Relaxed structures: Cmcm Fe3Al2Si4(010) on Fm-3m RbCl(100)

3 cells of Fe3Al2Si4(010) on 5 of RbCl(100), with [100] along [01-3]; the film is strained by +4.0% and −4.6% in the plane and +1.1% along its normal. The learned potential PET-MAD placed the film on the substrate, for up to three pairs of terminations. DFT then relaxed up to 6 Å on each side of the interface, with the rest of the substrate held and the rest of the film rigid, and the same atoms of each slab alone.

The interface (24 Al, 30 Cl, 36 Fe, 30 Rb and 48 Si atoms), relaxed in r2SCAN+rVV10:
168
Lattice="4.634 9.268 0 -9.268 4.634 0 0 0 44.8" pbc="T T F"
Cl -0.005 0.005 7.151
Rb -2.32 2.321 7.154
Cl -4.639 4.639 7.151
Cl -0.005 4.639 7.151
Rb -6.954 6.955 7.154
Rb -2.32 6.955 7.154
Rb 2.314 6.955 7.154
Cl -4.639 9.273 7.151
Cl -0.005 9.273 7.151
Rb -2.32 11.589 7.154
Cl -2.314 2.325 10.401
Rb -9.26 4.642 10.411
Rb -4.626 4.642 10.411
Rb 0.008 4.642 10.411
Cl -6.948 6.958 10.401
Cl -2.314 6.959 10.401
Cl 2.32 6.959 10.401
Rb -4.626 9.276 10.411
Rb 0.008 9.276 10.411
Cl -2.314 11.592 10.401
Cl 0 0 13.696
Rb -2.317 2.317 13.696
Cl -4.634 4.634 13.696
Cl 0 4.634 13.696
Rb -6.951 6.951 13.696
Rb -2.317 6.951 13.696
Rb 2.317 6.951 13.696
Cl -4.634 9.268 13.696
Cl 0 9.268 13.696
Rb -2.317 11.585 13.696
Rb 0 0 16.973
Cl -2.317 2.317 16.973
Rb -4.634 4.634 16.973
Rb 0 4.634 16.973
Cl -6.951 6.951 16.973
Cl -2.317 6.951 16.973
Cl 2.317 6.951 16.973
Rb -4.634 9.268 16.973
Rb 0 9.268 16.973
Cl -2.317 11.585 16.973
Rb 2.332 6.929 20.11
Rb -6.948 7.003 20.108
Cl -0.009 0.008 20.25
Rb -2.254 2.318 20.321
Cl -4.588 4.581 20.286
Cl -0.043 4.677 20.327
Rb -2.344 6.951 20.318
Cl -4.565 9.285 20.301
Cl -0.032 9.317 20.292
Rb -2.35 11.631 20.301
Cl -6.984 6.676 23.086
Cl 2.414 7.035 23.14
Rb -0.033 8.807 23.516
Rb -4.748 4.645 23.591
Rb -0.208 0.131 23.81
Rb -4.874 9.381 23.883
Rb 0.653 4.497 23.994
Cl -2.044 2.86 24.238
Cl -2.705 7.191 24.169
Cl -1.842 11.182 24.375
Al -2.063 3.32 26.583
Al -2.638 7.527 26.567
Si -6.437 7.609 26.557
Al -1.229 10.748 26.616
Si -8.125 4.428 26.784
Al 1.286 9.509 26.783
Si -5.763 11.121 26.756
Al -0.231 6.372 26.853
Al -4.43 4.579 26.976
Fe -2.346 5.469 27.832
Fe -0.738 8.557 27.784
Fe 0.369 2.098 27.915
Fe -3.942 2.396 27.871
Fe 1.842 5.251 27.877
Fe -6.526 5.669 27.906
Fe 3.499 8.534 27.907
Fe -5.005 8.965 27.882
Fe -3.644 11.687 27.938
Si -0.269 4.298 28.132
Si -2.83 9.565 28.139
Si -1.775 1.43 28.221
Si -6.17 3.395 28.219
Si -4.46 6.705 28.153
Si 1.455 7.495 28.225
Si -6.992 7.803 28.828
Si -8.49 4.729 29.097
Si -5.518 10.895 29.11
Si -3.143 3.947 29.25
Si -1.553 7.027 29.214
Si -0.029 10.097 29.246
Si -0.591 2.686 29.926
Si -5.544 5.181 29.892
Si 0.871 5.749 29.879
Si -4.077 8.316 29.897
Si 2.476 8.908 29.935
Si -2.568 11.316 29.938
Fe -2.746 1.846 30.335
Fe -5.08 2.948 30.32
Fe -1.214 4.884 30.31
Fe -3.478 6.101 30.306
Fe 0.373 7.986 30.301
Fe -1.936 9.121 30.333
Fe -7.684 6.351 30.422
Fe -6.272 9.241 30.413
Fe -4.673 12.443 30.443
Al -0.532 0.738 31.514
Al 0.963 3.834 31.53
Al -7.201 4.074 31.477
Al 2.505 6.885 31.479
Al -5.635 7.128 31.51
Al -4.171 10.227 31.517
Si -3.123 3.943 31.588
Si -1.568 7.022 31.578
Si -0.035 10.118 31.59
Al -2.585 1.739 32.834
Al -5.196 3.046 32.837
Al -1.041 4.829 32.834
Al -3.651 6.136 32.837
Si -7.749 6.252 32.759
Al 0.504 7.918 32.834
Al -2.107 9.225 32.837
Si -6.205 9.341 32.759
Si -4.66 12.431 32.759
Fe -3.117 3.938 33.949
Fe -1.573 7.028 33.949
Fe -0.028 10.117 33.949
Fe -0.421 0.66 34.019
Fe 1.123 3.749 34.019
Fe -7.365 4.126 34.022
Fe 2.668 6.839 34.019
Fe -5.82 7.215 34.022
Fe -4.275 10.305 34.022
Si -0.969 2.863 34.396
Si -5.268 5.01 34.4
Si 0.575 5.953 34.396
Si -3.723 8.099 34.4
Si 2.12 9.042 34.396
Si -2.178 11.188 34.4
Si -7.757 6.254 35.079
Si -6.212 9.344 35.079
Si -4.668 12.433 35.079
Si -3.893 2.394 35.356
Si -2.348 5.484 35.356
Si -0.804 8.573 35.356
Si -1.407 1.151 36.114
Si -6.377 3.635 36.116
Si 0.138 4.24 36.114
Si -4.832 6.725 36.116
Si 1.683 7.33 36.114
Si -3.287 9.814 36.116
Fe -1.961 3.358 36.417
Fe -4.278 4.516 36.423
Fe -0.416 6.448 36.417
Fe -2.734 7.606 36.423
Fe 1.129 9.537 36.417
Fe -1.189 10.695 36.423
Fe -8.526 4.709 36.473
Fe -6.981 7.799 36.473
Fe -5.437 10.888 36.473
Al 0.266 2.242 37.585
Al 1.811 5.331 37.585
Al -6.508 5.63 37.587
Al 3.355 8.421 37.585
Al -4.963 8.719 37.587
Al -3.418 11.809 37.587
Si -3.869 2.384 37.685
Si -2.325 5.473 37.685
Si -0.78 8.562 37.685

The strained slab of Cmcm Fe3Al2Si4(010) alone (24 Al, 36 Fe and 48 Si atoms), relaxed in r2SCAN+rVV10:
108
Lattice="4.634 9.268 0 -9.268 4.634 0 0 0 24" pbc="T T F"
Si 0 0.32 6.29
Al -4.33 4.56 6.523
Al -0.335 6.423 6.547
Al 1.148 9.507 6.539
Si -5.13 10.68 6.548
Al -1.832 3.289 6.649
Al -2.859 7.637 6.565
Si -7.309 8.058 6.572
Al -1.341 10.768 6.602
Fe -3.876 2.38 7.615
Fe -2.311 5.47 7.626
Fe -0.848 8.579 7.617
Fe 0.324 2.198 7.674
Fe 2 5.463 7.707
Fe -6.529 5.759 7.7
Fe 3.359 8.2 7.676
Fe -5.121 8.639 7.72
Fe -3.472 11.855 7.694
Si -1.744 1.228 8.013
Si -6.028 3.521 7.988
Si -0.088 4.429 8.003
Si -3.041 9.642 8.011
Si -4.438 6.5 8.053
Si 1.233 7.553 8.06
Si -8.484 4.692 8.547
Si -7.01 7.759 8.903
Si -5.37 10.887 8.911
Si -3.103 3.925 9.031
Si -1.576 7.024 9.043
Si -0.046 10.116 9.028
Si -0.649 2.678 9.694
Si -5.623 5.175 9.727
Si 0.945 5.788 9.749
Si -4.083 8.256 9.748
Si 2.474 8.848 9.729
Si -2.498 11.372 9.699
Fe -2.746 1.796 10.111
Fe -5.029 2.965 10.115
Fe -1.171 4.899 10.112
Fe -3.476 6.038 10.143
Fe -1.979 9.15 10.117
Fe -7.823 6.124 10.22
Fe 0.318 8.01 10.155
Fe -6.208 9.331 10.245
Fe -4.597 12.554 10.214
Al -0.592 0.744 11.327
Al 0.974 3.78 11.29
Al -7.194 4.033 11.332
Al 2.566 6.907 11.317
Al -5.707 7.124 11.313
Al -4.119 10.258 11.293
Si -3.12 3.93 11.384
Si -1.571 7.018 11.395
Si -0.031 10.113 11.387
Al -2.586 1.732 12.639
Al -5.196 3.039 12.642
Al -1.041 4.822 12.639
Al -3.651 6.129 12.642
Si -7.75 6.245 12.564
Al 0.504 7.911 12.639
Al -2.107 9.218 12.642
Si -6.205 9.334 12.564
Si -4.66 12.424 12.564
Fe -0.422 0.653 13.824
Fe 1.123 3.742 13.824
Fe -3.118 3.931 13.754
Fe -7.365 4.119 13.827
Fe 2.668 6.832 13.824
Fe -1.573 7.02 13.754
Fe -5.82 7.208 13.827
Fe -0.028 10.11 13.754
Fe -4.275 10.297 13.827
Si -0.969 2.856 14.201
Si -5.268 5.003 14.205
Si 0.575 5.946 14.201
Si -3.723 8.092 14.205
Si 2.12 9.035 14.201
Si -2.179 11.181 14.205
Si -7.757 6.247 14.884
Si -6.212 9.336 14.884
Si -4.668 12.426 14.884
Si -3.893 2.387 15.162
Si -2.349 5.476 15.162
Si -0.804 8.566 15.162
Si -1.407 1.144 15.918
Si -6.377 3.628 15.921
Si 0.138 4.233 15.918
Si -4.832 6.718 15.921
Si 1.682 7.323 15.918
Si -3.288 9.807 15.921
Fe -1.961 3.351 16.222
Fe -4.279 4.509 16.228
Fe -0.416 6.441 16.222
Fe -2.734 7.599 16.228
Fe 1.128 9.53 16.222
Fe -1.189 10.688 16.228
Fe -8.526 4.702 16.278
Fe -6.982 7.792 16.278
Fe -5.437 10.881 16.278
Al 0.266 2.235 17.39
Al 1.81 5.324 17.39
Al -6.508 5.623 17.392
Al 3.355 8.414 17.39
Al -4.963 8.712 17.392
Al -3.419 11.802 17.392
Si -3.87 2.377 17.49
Si -2.325 5.466 17.49
Si -0.78 8.555 17.49

The interface (24 Al, 30 Cl, 36 Fe, 30 Rb and 48 Si atoms), relaxed in r2SCAN+rVV10:
168
Lattice="4.634 9.268 0 -9.268 4.634 0 0 0 44.8" pbc="T T F"
Cl -0.005 0.005 6.604
Rb -2.32 2.321 6.607
Cl -4.639 4.639 6.604
Cl -0.005 4.639 6.604
Rb -6.954 6.955 6.607
Rb -2.32 6.955 6.607
Rb 2.314 6.955 6.607
Cl -4.639 9.273 6.604
Cl -0.005 9.273 6.604
Rb -2.32 11.589 6.607
Cl -2.314 2.325 9.854
Rb -9.26 4.642 9.864
Rb -4.626 4.642 9.864
Rb 0.008 4.642 9.864
Cl -6.948 6.958 9.854
Cl -2.314 6.959 9.854
Cl 2.32 6.959 9.854
Rb -4.626 9.276 9.864
Rb 0.008 9.276 9.864
Cl -2.314 11.592 9.854
Cl 0 0 13.149
Rb -2.317 2.317 13.149
Cl -4.634 4.634 13.149
Cl 0 4.634 13.149
Rb -6.951 6.951 13.149
Rb -2.317 6.951 13.149
Rb 2.317 6.951 13.149
Cl -4.634 9.268 13.149
Cl 0 9.268 13.149
Rb -2.317 11.585 13.149
Rb 0 0 16.426
Cl -2.317 2.317 16.426
Rb -4.634 4.634 16.426
Rb 0 4.634 16.426
Cl -6.951 6.951 16.426
Cl -2.317 6.951 16.426
Cl 2.317 6.951 16.426
Rb -4.634 9.268 16.426
Rb 0 9.268 16.426
Cl -2.317 11.585 16.426
Cl -0.081 4.596 19.642
Rb 2.204 6.923 19.613
Rb -2.351 2.285 19.672
Cl -4.703 4.722 19.706
Rb -2.257 6.945 19.749
Cl -4.612 9.243 19.729
Cl -0.042 9.268 19.676
Rb -2.255 11.551 19.69
Rb -7.058 7.014 19.769
Cl -4.594 13.814 19.787
Cl 2.016 6.684 22.697
Cl -2.418 2.427 22.805
Rb -4.626 4.622 22.883
Rb -4.614 9.745 22.885
Rb 4.11 9.265 23.002
Cl -7.332 6.586 23.64
Cl -1.81 11.254 23.607
Cl -2.754 7.383 23.787
Rb -0.312 4.608 24.127
Rb 0.488 9.03 24.064
Al -7.3 6.22 25.971
Al -3.345 7.951 25.993
Al -1.895 11.191 25.977
Al -5.922 9.292 26.131
Al -4.354 12.365 26.147
Al -4.853 4.964 26.223
Fe -0.276 2.659 27.249
Fe -2.774 3.882 27.239
Fe -6.911 4.044 27.213
Fe -5.334 7.145 27.237
Fe 2.86 8.823 27.225
Fe 0.342 10.016 27.233
Fe -3.863 10.149 27.174
Fe 1.266 5.67 27.273
Fe -1.15 6.97 27.275
Si -4.8 2.907 27.541
Si -9.004 5.136 27.524
Si -1.71 9.144 27.485
Si -3.174 6.069 27.614
Si 3.272 6.635 27.61
Si -7.504 8.133 27.589
Si -2.29 1.71 27.989
Si 0.855 7.872 28.015
Si -0.764 4.801 28.064
Si -6.112 5.57 28.607
Si -4.593 8.662 28.647
Si -3.07 11.734 28.562
Si -3.667 4.309 29.246
Si 3.748 8.383 29.235
Si -0.538 10.463 29.221
Si 0.598 2.186 29.253
Si 2.182 5.241 29.274
Si -2.06 7.44 29.256
Fe -1.529 3.229 29.727
Fe -5.78 3.416 29.663
Fe -8.043 4.613 29.667
Fe 0.058 6.348 29.732
Fe -4.196 6.551 29.689
Fe -6.522 7.654 29.692
Fe 1.604 9.432 29.711
Fe -2.665 9.646 29.666
Fe -4.967 10.778 29.677
Al -0.985 1.054 30.826
Al -3.583 2.345 30.811
Al 0.545 4.147 30.82
Al -2.029 5.44 30.801
Al 2.12 7.243 30.806
Al -0.462 8.535 30.824
Si -6.126 5.555 30.936
Si -4.593 8.656 30.95
Si -3.055 11.752 30.92
Si -1.506 3.251 32.1
Si 0.038 6.34 32.1
Si 1.583 9.43 32.1
Al -5.598 3.381 32.17
Al -8.221 4.659 32.169
Al -4.054 6.47 32.17
Al -6.676 7.749 32.169
Al -2.509 9.559 32.17
Al -5.132 10.838 32.169
Fe -1.111 1.12 33.342
Fe -3.432 2.283 33.344
Fe 0.433 4.21 33.342
Fe -1.887 5.372 33.344
Fe -6.136 5.566 33.275
Fe 1.978 7.299 33.342
Fe -0.343 8.461 33.344
Fe -4.591 8.655 33.275
Fe -3.047 11.745 33.275
Si 0.978 2.002 33.729
Si -3.982 4.491 33.73
Si 2.522 5.091 33.729
Si -2.437 7.58 33.73
Si 4.067 8.181 33.729
Si -0.892 10.67 33.73
Si -1.498 3.243 34.433
Si 0.047 6.332 34.433
Si 1.592 9.421 34.433
Si -6.905 4.019 34.676
Si -5.361 7.109 34.676
Si -3.816 10.198 34.676
Si -0.147 0.635 35.437
Si -4.401 2.767 35.438
Si 1.398 3.725 35.437
Si -2.857 5.856 35.438
Si 2.942 6.814 35.437
Si -1.312 8.946 35.438
Fe -4.981 4.988 35.748
Fe -7.287 6.138 35.745
Fe -3.437 8.077 35.748
Fe -5.742 9.227 35.745
Fe -1.892 11.166 35.748
Fe -4.197 12.317 35.745
Fe -2.273 1.701 35.786
Fe -0.729 4.79 35.786
Fe 0.816 7.879 35.786
Si -6.924 4.028 37.003
Si -5.379 7.117 37.003
Si -3.835 10.207 37.003
Al -0.178 2.581 37.06
Al -2.834 3.913 37.063
Al 1.367 5.67 37.06
Al -1.289 7.002 37.063
Al 2.911 8.759 37.06
Al 0.255 10.091 37.063
Si -2.277 1.702 38.229
Si -0.732 4.791 38.229
Si 0.813 7.88 38.229

The strained slab of Cmcm Fe3Al2Si4(010) alone (24 Al, 36 Fe and 48 Si atoms), relaxed in r2SCAN+rVV10:
108
Lattice="4.634 9.268 0 -9.268 4.634 0 0 0 25.6" pbc="T T F"
Al -4.874 4.937 6.7
Al -7.416 6.207 6.7
Al -3.329 8.026 6.7
Al -5.871 9.297 6.7
Al -1.785 11.115 6.7
Al -4.327 12.386 6.7
Fe -0.259 2.629 7.838
Fe -2.762 3.881 7.837
Fe -6.917 4.027 7.805
Fe 1.285 5.719 7.838
Fe -1.217 6.97 7.837
Fe -5.372 7.116 7.805
Fe 2.83 8.808 7.838
Fe 0.328 10.059 7.837
Fe -3.828 10.206 7.805
Si 0.208 0.465 8.183
Si -4.774 2.956 8.182
Si 1.753 3.554 8.183
Si -3.23 6.046 8.182
Si 3.298 6.643 8.183
Si -1.685 9.135 8.182
Si -2.283 1.711 8.622
Si -0.738 4.8 8.622
Si 0.806 7.889 8.622
Si -6.145 5.572 9.208
Si -4.6 8.661 9.208
Si -3.055 11.75 9.208
Si 0.618 2.19 9.855
Si -3.64 4.32 9.854
Si 2.163 5.279 9.855
Si -2.095 7.409 9.854
Si 3.707 8.368 9.855
Si -0.55 10.499 9.854
Fe -1.511 3.255 10.329
Fe -5.77 3.455 10.279
Fe -8.064 4.599 10.278
Fe 0.034 6.345 10.329
Fe -4.225 6.544 10.279
Fe -6.519 7.688 10.278
Fe 1.579 9.434 10.329
Fe -2.681 9.634 10.279
Fe -4.974 10.777 10.278
Al -0.991 1.065 11.422
Al -3.575 2.357 11.421
Al 0.554 4.154 11.422
Al -2.031 5.446 11.421
Al 2.098 7.243 11.422
Al -0.486 8.535 11.421
Si -6.144 5.571 11.538
Si -4.6 8.66 11.538
Si -3.055 11.75 11.538
Si -1.513 3.257 12.705
Si 0.031 6.346 12.705
Si 1.576 9.435 12.705
Al -5.606 3.386 12.775
Al -8.228 4.665 12.773
Al -4.061 6.476 12.775
Al -6.684 7.755 12.773
Al -2.516 9.565 12.775
Al -5.139 10.844 12.773
Fe -1.119 1.126 13.947
Fe -3.439 2.289 13.949
Fe 0.426 4.215 13.947
Fe -1.894 5.378 13.949
Fe -6.143 5.572 13.879
Fe 1.971 7.305 13.947
Fe -0.35 8.467 13.949
Fe -4.598 8.661 13.879
Fe -3.054 11.75 13.879
Si 0.971 2.008 14.333
Si -3.989 4.497 14.334
Si 2.515 5.097 14.333
Si -2.444 7.586 14.334
Si 4.06 8.186 14.333
Si -0.899 10.675 14.334
Si -1.505 3.248 15.038
Si 0.04 6.338 15.038
Si 1.585 9.427 15.038
Si -6.912 4.025 15.281
Si -5.368 7.114 15.281
Si -3.823 10.204 15.281
Si -0.154 0.641 16.041
Si -4.408 2.773 16.042
Si 1.391 3.73 16.041
Si -2.864 5.862 16.042
Si 2.935 6.82 16.041
Si -1.319 8.951 16.042
Fe -7.294 6.144 16.349
Fe -5.749 9.233 16.349
Fe -4.204 12.323 16.349
Fe -2.28 1.706 16.391
Fe -0.736 4.796 16.391
Fe -4.988 4.993 16.353
Fe 0.809 7.885 16.391
Fe -3.444 8.083 16.353
Fe -1.899 11.172 16.353
Si -6.931 4.034 17.608
Si -5.386 7.123 17.608
Si -3.842 10.212 17.608
Al -0.185 2.587 17.664
Al -2.841 3.918 17.668
Al 1.36 5.676 17.664
Al -1.297 7.008 17.668
Al 2.904 8.765 17.664
Al 0.248 10.097 17.668
Si -2.284 1.707 18.834
Si -0.739 4.797 18.834
Si 0.806 7.886 18.834

The interface (24 Al, 30 Cl, 36 Fe, 30 Rb and 48 Si atoms), relaxed in r2SCAN+rVV10:
168
Lattice="4.634 9.268 0 -9.268 4.634 0 0 0 44.8" pbc="T T F"
Cl -0.005 0.005 6.781
Rb -2.32 2.321 6.784
Cl -4.639 4.639 6.781
Cl -0.005 4.639 6.781
Rb -6.954 6.955 6.784
Rb -2.32 6.955 6.784
Rb 2.314 6.955 6.784
Cl -4.639 9.273 6.781
Cl -0.005 9.273 6.781
Rb -2.32 11.589 6.784
Cl -2.314 2.325 10.031
Rb -9.26 4.642 10.041
Rb -4.626 4.642 10.041
Rb 0.008 4.642 10.041
Cl -6.948 6.958 10.031
Cl -2.314 6.959 10.031
Cl 2.32 6.959 10.031
Rb -4.626 9.276 10.041
Rb 0.008 9.276 10.041
Cl -2.314 11.592 10.031
Cl 0 0 13.326
Rb -2.317 2.317 13.326
Cl -4.634 4.634 13.326
Cl 0 4.634 13.326
Rb -6.951 6.951 13.326
Rb -2.317 6.951 13.326
Rb 2.317 6.951 13.326
Cl -4.634 9.268 13.326
Cl 0 9.268 13.326
Rb -2.317 11.585 13.326
Rb 0 0 16.602
Cl -2.317 2.317 16.602
Rb -4.634 4.634 16.602
Rb 0 4.634 16.602
Cl -6.951 6.951 16.602
Cl -2.317 6.951 16.602
Cl 2.317 6.951 16.602
Rb -4.634 9.268 16.602
Rb 0 9.268 16.602
Cl -2.317 11.585 16.602
Rb -2.356 2.292 19.788
Cl -0.011 4.611 19.805
Rb -2.387 6.897 19.827
Rb 2.305 6.952 19.848
Cl -0.07 9.24 19.783
Cl -4.703 4.588 19.929
Cl -4.676 9.242 19.939
Rb -6.973 6.92 19.972
Cl 4.617 9.263 19.954
Rb -2.38 11.566 19.965
Cl -2.404 2.261 22.923
Rb -0.155 9.181 22.927
Rb -0.017 4.596 22.969
Cl -2.443 6.878 23.02
Cl 2.267 6.913 23.061
Rb -4.698 4.565 23.255
Rb -4.719 9.224 23.255
Rb 4.523 9.232 23.307
Cl -7.022 6.878 23.427
Cl -2.406 11.547 23.4
Si -1.813 3.763 25.878
Si -0.278 6.901 25.889
Si 1.335 10.014 25.906
Al 1.834 7.783 27.043
Si -4.173 8.737 27.018
Al -1.268 1.602 27.145
Al -3.848 2.913 27.115
Al 0.269 4.7 27.112
Al -2.323 5.968 27.079
Al -0.761 9.081 27.139
Si -6.791 6.282 27.235
Si -2.839 12.139 27.219
Fe -5.979 4.154 28.433
Fe -8.4 5.057 28.427
Fe -4.585 6.92 28.406
Fe -6.82 8.286 28.415
Fe -2.938 10.163 28.404
Fe -5.274 11.396 28.412
Fe -1.753 3.783 28.475
Fe -0.272 6.896 28.463
Fe 1.261 9.995 28.473
Si 0.372 2.706 28.731
Si 1.871 5.868 28.713
Si -2.402 7.908 28.745
Si 3.348 8.92 28.749
Si -0.843 11.1 28.736
Si -3.816 4.809 28.778
Si -4.897 9.214 29.286
Si -3.356 12.272 29.534
Si -6.494 6.166 29.591
Si -2.554 2.248 29.79
Si -0.996 5.334 29.791
Si 0.492 8.444 29.786
Si -0.083 0.989 30.447
Si 1.474 4.124 30.426
Si -3.537 6.585 30.447
Si 3.024 7.173 30.431
Si -1.96 9.662 30.426
Si -5.066 3.524 30.461
Fe -0.615 3.206 30.868
Fe -2.923 4.365 30.892
Fe -7.217 4.557 30.945
Fe 0.904 6.329 30.867
Fe -1.423 7.452 30.867
Fe -5.616 7.753 30.922
Fe 2.428 9.395 30.88
Fe 0.128 10.577 30.867
Fe -4.137 10.663 30.92
Al -7.751 6.794 32.034
Al -2.028 11.614 32.036
Al -4.669 12.933 32.047
Si -2.57 2.253 32.144
Si -1.025 5.343 32.144
Al -5.122 5.477 32.052
Si 0.519 8.432 32.144
Al -3.539 8.537 32.056
Al -6.223 9.879 32.058
Si -7.207 4.573 33.284
Si -5.663 7.662 33.284
Si -4.118 10.751 33.284
Al -0.504 3.152 33.399
Al -3.09 4.445 33.396
Al 1.04 6.241 33.399
Al -1.545 7.534 33.396
Al 2.585 9.33 33.399
Al 0 10.624 33.396
Fe -2.57 2.253 34.512
Fe -1.025 5.342 34.512
Fe -5.263 5.535 34.539
Fe -7.596 6.696 34.541
Fe 0.519 8.432 34.512
Fe -3.718 8.624 34.539
Fe -6.051 9.785 34.541
Fe -2.174 11.713 34.539
Fe -4.507 12.875 34.541
Si -0.446 1.192 34.962
Si -4.693 3.317 34.957
Si 1.098 4.281 34.962
Si -3.149 6.407 34.957
Si 2.643 7.37 34.962
Si -1.604 9.496 34.957
Si -7.202 4.57 35.59
Si -5.657 7.66 35.59
Si -4.113 10.749 35.59
Si -1.796 3.797 36.176
Si -0.251 6.886 36.176
Si 1.293 9.976 36.176
Si 0.696 2.553 36.645
Si -4.286 5.045 36.639
Si 2.24 5.642 36.645
Si -2.741 8.134 36.639
Si 3.785 8.732 36.645
Si -1.197 11.223 36.639
Fe -1.331 1.635 36.979
Fe -3.808 2.874 36.974
Fe 0.214 4.724 36.979
Fe -2.263 5.963 36.974
Fe -6.428 6.116 36.974
Fe 1.758 7.814 36.979
Fe -0.718 9.052 36.974
Fe -4.884 9.205 36.974
Fe -3.339 12.295 36.974
Al -5.966 3.952 38.075
Al -8.429 5.185 38.078
Al -4.422 7.042 38.075
Al -6.884 8.275 38.078
Al -2.877 10.131 38.075
Al -5.34 11.364 38.078

The strained slab of Cmcm Fe3Al2Si4(010) alone (24 Al, 36 Fe and 48 Si atoms), relaxed in r2SCAN+rVV10:
108
Lattice="4.634 9.268 0 -9.268 4.634 0 0 0 25.6" pbc="T T F"
Si -1.761 3.773 6.618
Si -0.27 6.895 6.629
Si 1.271 9.975 6.629
Al 1.813 7.778 7.831
Al -1.274 1.577 7.884
Al -3.83 2.904 7.857
Al 0.287 4.704 7.883
Al -2.309 5.951 7.856
Si -4.395 8.839 7.938
Al -0.774 9.073 7.931
Si -2.738 12.1 7.923
Si -6.786 6.289 8.013
Fe -1.749 3.768 9.23
Fe -5.97 4.153 9.208
Fe -8.401 5.07 9.199
Fe -4.59 6.914 9.21
Fe -0.283 6.891 9.229
Fe -6.778 8.312 9.202
Fe 1.267 9.987 9.228
Fe -2.947 10.159 9.191
Fe -5.302 11.331 9.201
Si 0.385 2.702 9.488
Si -3.812 4.8 9.546
Si 1.846 5.868 9.511
Si -2.433 7.906 9.505
Si 3.365 8.896 9.508
Si -0.834 11.099 9.506
Si -4.885 9.213 10.232
Si -3.354 12.28 10.212
Si -6.507 6.145 10.355
Si -2.546 2.236 10.559
Si -1.003 5.325 10.559
Si 0.491 8.44 10.554
Si -0.09 0.984 11.207
Si -5.059 3.514 11.229
Si 1.473 4.109 11.209
Si -3.532 6.568 11.23
Si 3.024 7.174 11.214
Si -1.949 9.661 11.198
Fe -0.612 3.199 11.635
Fe 0.895 6.322 11.645
Fe -1.426 7.449 11.636
Fe 2.428 9.386 11.644
Fe 0.135 10.569 11.635
Fe -2.917 4.351 11.662
Fe -7.228 4.522 11.712
Fe -5.643 7.692 11.714
Fe -4.095 10.742 11.708
Al -5.125 5.455 12.83
Al -7.76 6.771 12.81
Al -3.545 8.542 12.819
Al -6.206 9.869 12.827
Al -2.009 11.609 12.82
Al -4.672 12.943 12.828
Si -2.568 2.246 12.917
Si -1.023 5.335 12.917
Si 0.522 8.424 12.917
Si -7.205 4.565 14.057
Si -5.66 7.654 14.057
Si -4.116 10.744 14.057
Al -0.502 3.144 14.172
Al -3.087 4.437 14.169
Al 1.042 6.233 14.172
Al -1.543 7.526 14.169
Al 2.587 9.322 14.172
Al 0.002 10.616 14.169
Fe -2.568 2.245 15.285
Fe -1.023 5.335 15.285
Fe -5.261 5.527 15.312
Fe -7.594 6.688 15.315
Fe 0.522 8.424 15.285
Fe -3.716 8.616 15.312
Fe -6.049 9.778 15.315
Fe -2.171 11.706 15.312
Fe -4.504 12.867 15.315
Si -0.444 1.184 15.735
Si -4.691 3.309 15.73
Si 1.101 4.273 15.735
Si -3.147 6.399 15.73
Si 2.646 7.363 15.735
Si -1.602 9.488 15.73
Si -7.2 4.562 16.364
Si -5.655 7.652 16.364
Si -4.11 10.741 16.364
Si -1.794 3.789 16.949
Si -0.249 6.879 16.949
Si 1.296 9.968 16.949
Si 0.698 2.545 17.419
Si -4.284 5.037 17.412
Si 2.243 5.635 17.419
Si -2.739 8.126 17.412
Si 3.787 8.724 17.419
Si -1.194 11.216 17.412
Fe -3.805 2.866 17.747
Fe -2.261 5.955 17.747
Fe -6.426 6.108 17.747
Fe -0.716 9.044 17.747
Fe -4.881 9.198 17.747
Fe -3.337 12.287 17.747
Fe -1.329 1.627 17.752
Fe 0.216 4.716 17.752
Fe 1.761 7.806 17.752
Al -5.964 3.945 18.849
Al -4.419 7.034 18.849
Al -2.875 10.123 18.849
Al -8.427 5.178 18.851
Al -6.882 8.267 18.851
Al -5.337 11.356 18.851
